Relaxed point defects in HfSi2O6 (C2/c)

Each is one defect in a periodic cell, named by the atoms that it adds and removes. Nearby atoms may have rearranged, and its site needn't be the most stable one. Unless it was free, the lattice is the bulk crystal's, which may come from another functional.

One interstitial Cl atom (ClHf8O48Si16, net moment 1 μB), relaxed in r2SCAN with the lattice free:
73
Lattice="-9.8693 -0.0192 -0.0422 -1.771 -9.1623 5.0188 0.0352 18.3984 0.1442" pbc="T T T"
O -1.516 4.371 0.038
O -6.418 -0.024 0.156
O -6.254 9.234 0.237
O -1.436 13.734 0.175
O -8.905 -0.63 0.669
O -3.986 3.993 0.69
O -8.713 8.87 0.719
O -3.943 13.192 0.709
Cl -0.34 6.69 0.86
O -8.823 2.287 1.087
O -3.854 6.977 1.145
Si -7.355 -0.771 1.248
Si -8.287 3.801 1.23
Si -2.44 3.791 1.247
O -8.856 11.613 1.184
O -3.851 16.106 1.232
Si -3.367 -0.781 1.31
Hf -10.311 1 1.268
Hf -5.346 5.697 1.252
Si -7.227 8.562 1.347
Hf -10.264 10.261 1.318
Si -2.396 13.021 1.268
Si -8.305 13.109 1.312
Hf -5.346 14.826 1.294
O -6.857 -2.295 1.372
Si -3.392 8.511 1.36
O -1.931 11.503 1.448
O -1.948 2.279 1.498
O -6.805 7.006 1.477
O -6.737 4.011 1.789
O -1.824 -0.624 1.905
O -6.755 13.202 1.886
O -1.881 8.754 1.992
O -4.314 -0.048 2.405
O -9.206 4.526 2.362
O -9.211 13.899 2.398
O -4.358 9.18 2.478
O -2.358 -4.665 2.568
O -2.333 4.618 2.636
O -7.285 -0.051 2.69
O -7.209 9.253 2.809
O -4.881 -4.097 3.11
O -9.753 0.534 3.24
O -4.816 5.19 3.209
O -9.743 9.765 3.288
O -9.688 -2.328 3.63
O -4.723 2.265 3.592
O -9.661 6.86 3.608
Hf -6.289 -5.667 3.736
Si -3.336 -3.995 3.654
Si -9.184 -3.851 3.727
O -2.896 -2.422 3.719
O -4.786 11.433 3.739
Si -8.193 0.726 3.787
Si -4.247 0.742 3.813
Hf -6.218 3.536 3.756
Si -9.161 5.332 3.762
Si -3.258 5.33 3.768
O -7.796 -6.913 3.917
Hf -11.171 -1.078 3.88
O -7.702 2.258 3.888
Hf -11.162 8.143 3.855
Si -8.207 9.949 3.885
Si -4.262 9.922 3.914
O -2.744 6.84 3.984
O -7.635 -3.977 4.3
O -7.614 5.195 4.337
O -2.708 0.563 4.412
O -2.71 9.782 4.493
O -10.103 -4.666 4.788
O -5.202 0.075 4.937
O -10.111 4.64 4.875
O -5.171 9.197 5.04
